Relaxed structures: Cmce P(010) on Fm-3m CaO(100)

3 cells of P(010) on 4 of CaO(100), with [100] along [011]; the film is strained by +3.1% and +0.8% in the plane and −0.7% along its normal. The learned potential PET-MAD placed the film on the substrate, for up to three pairs of terminations. DFT then relaxed up to 6 Å on each side of the interface, with the rest of the substrate held and the rest of the film rigid, and the same atoms of each slab alone.

The interface (Ca32O32P60), relaxed in r2SCAN+rVV10:
124
Lattice="3.3892 0 0 0 13.5567 0 0 0 57.6" pbc="T T F"
Ca 1.695 1.692 7.298
O 3.389 3.386 7.329
Ca 1.695 5.081 7.298
O 3.389 6.775 7.329
Ca 1.695 8.47 7.298
O 3.389 10.165 7.329
Ca 1.695 11.859 7.298
O 3.389 13.554 7.329
Ca 0.001 -0.001 9.664
O 1.694 1.694 9.674
Ca 0.001 3.388 9.664
O 1.694 5.084 9.674
Ca 0.001 6.777 9.664
O 1.694 8.473 9.674
Ca 0.001 10.166 9.664
O 1.694 11.862 9.674
O 0 0 12.056
Ca 1.695 1.695 12.056
O 0 3.389 12.056
Ca 1.695 5.084 12.056
O 0 6.778 12.056
Ca 1.695 8.473 12.056
O 0 10.167 12.056
Ca 1.695 11.862 12.056
Ca 0 0 14.452
O 1.695 1.695 14.452
Ca 0 3.389 14.452
O 1.695 5.084 14.452
Ca 0 6.778 14.452
O 1.695 8.473 14.452
Ca 0 10.167 14.452
O 1.695 11.862 14.452
O 0 0 16.849
Ca 1.695 1.695 16.849
O 0 3.389 16.849
Ca 1.695 5.084 16.849
O 0 6.778 16.849
Ca 1.695 8.473 16.849
O 0 10.167 16.849
Ca 1.695 11.862 16.849
Ca 0 0 19.245
O 1.695 1.695 19.245
Ca 0 3.389 19.245
O 1.695 5.084 19.245
Ca 0 6.778 19.245
O 1.695 8.473 19.245
Ca 0 10.167 19.245
O 1.695 11.862 19.245
O 0.001 0.005 21.622
Ca 1.697 1.697 21.634
Ca 1.69 8.47 21.634
O 3.386 10.162 21.618
Ca 1.693 11.863 21.607
O 0.001 3.392 21.661
Ca 1.694 5.082 21.66
O 3.386 6.774 21.66
O 1.69 11.861 23.902
O 1.711 1.676 23.96
Ca 0.003 3.356 24.044
O 1.694 5.083 24.015
Ca 3.381 6.801 24.04
O 1.674 8.492 23.965
Ca 3.383 10.197 23.967
Ca 0.001 13.531 23.973
P 0.579 1.307 27.144
P 2.275 4.269 27.078
P 0.583 5.736 27.086
P 2.284 8.667 27.148
P 0.588 10.133 27.1
P 2.276 13.398 27.097
P 2.276 3.534 29.218
P 0.584 6.46 29.229
P 0.585 11.038 29.16
P 2.278 12.499 29.162
P 0.582 2.07 29.257
P 2.279 7.926 29.271
P 2.277 1.138 32.442
P 0.583 4.202 32.436
P 2.277 5.657 32.442
P 0.583 8.721 32.436
P 2.277 10.176 32.442
P 0.583 13.24 32.436
P 2.276 1.944 34.539
P 0.582 3.397 34.533
P 2.276 6.463 34.539
P 0.582 7.916 34.533
P 2.276 10.982 34.539
P 0.582 12.434 34.533
P 0.582 1.138 37.732
P 2.278 4.202 37.726
P 0.582 5.657 37.732
P 2.278 8.721 37.726
P 0.582 10.176 37.732
P 2.278 13.24 37.726
P 0.582 1.944 39.83
P 2.277 3.397 39.823
P 0.582 6.463 39.83
P 2.277 7.916 39.823
P 0.582 10.982 39.83
P 2.277 12.434 39.823
P 2.277 1.138 43.023
P 0.583 4.202 43.017
P 2.277 5.657 43.023
P 0.583 8.721 43.017
P 2.277 10.176 43.023
P 0.583 13.24 43.017
P 2.276 1.944 45.12
P 0.582 3.397 45.113
P 2.276 6.463 45.12
P 0.582 7.916 45.113
P 2.276 10.982 45.12
P 0.582 12.434 45.113
P 0.574 1.163 48.299
P 2.269 4.232 48.293
P 0.574 5.682 48.299
P 2.269 8.751 48.293
P 0.574 10.201 48.299
P 2.269 13.27 48.293
P 0.573 1.976 50.377
P 2.267 3.42 50.369
P 0.573 6.495 50.377
P 2.267 7.939 50.369
P 0.573 11.014 50.377
P 2.267 12.457 50.369

The strained slab of Cmce P(010) alone (P60), relaxed in r2SCAN+rVV10:
60
Lattice="3.3892 0 0 0 13.5567 0 0 0 38.4" pbc="T T F"
P 0.574 1.115 7.565
P 2.269 4.175 7.563
P 0.574 5.634 7.565
P 2.269 8.693 7.564
P 0.575 10.153 7.565
P 2.269 13.212 7.563
P 0.574 1.911 9.668
P 2.269 3.378 9.666
P 0.575 6.429 9.669
P 2.269 7.897 9.666
P 0.574 10.949 9.668
P 2.269 12.416 9.665
P 2.276 1.085 12.857
P 0.582 4.149 12.851
P 2.276 5.604 12.857
P 0.582 8.668 12.851
P 2.276 10.123 12.857
P 0.582 13.187 12.851
P 0.581 3.344 14.947
P 0.581 7.863 14.947
P 0.581 12.382 14.947
P 2.275 1.891 14.954
P 2.275 6.41 14.954
P 2.275 10.929 14.954
P 0.581 1.085 18.147
P 2.276 4.149 18.141
P 0.581 5.604 18.147
P 2.276 8.668 18.141
P 0.581 10.123 18.147
P 2.276 13.187 18.141
P 0.581 1.891 20.244
P 2.276 3.344 20.238
P 0.581 6.41 20.244
P 2.276 7.863 20.238
P 0.581 10.929 20.244
P 2.276 12.382 20.238
P 2.276 1.085 23.438
P 0.582 4.149 23.431
P 2.276 5.604 23.438
P 0.582 8.668 23.431
P 2.276 10.123 23.438
P 0.582 13.187 23.431
P 2.275 1.891 25.535
P 0.581 3.344 25.528
P 2.275 6.41 25.535
P 0.581 7.863 25.528
P 2.275 10.929 25.535
P 0.581 12.382 25.528
P 0.573 1.11 28.714
P 2.268 4.18 28.708
P 0.573 5.629 28.714
P 2.268 8.699 28.708
P 0.573 10.148 28.714
P 2.268 13.217 28.708
P 0.572 1.923 30.791
P 2.266 3.367 30.784
P 0.572 6.442 30.791
P 2.266 7.886 30.784
P 0.572 10.961 30.791
P 2.266 12.405 30.784
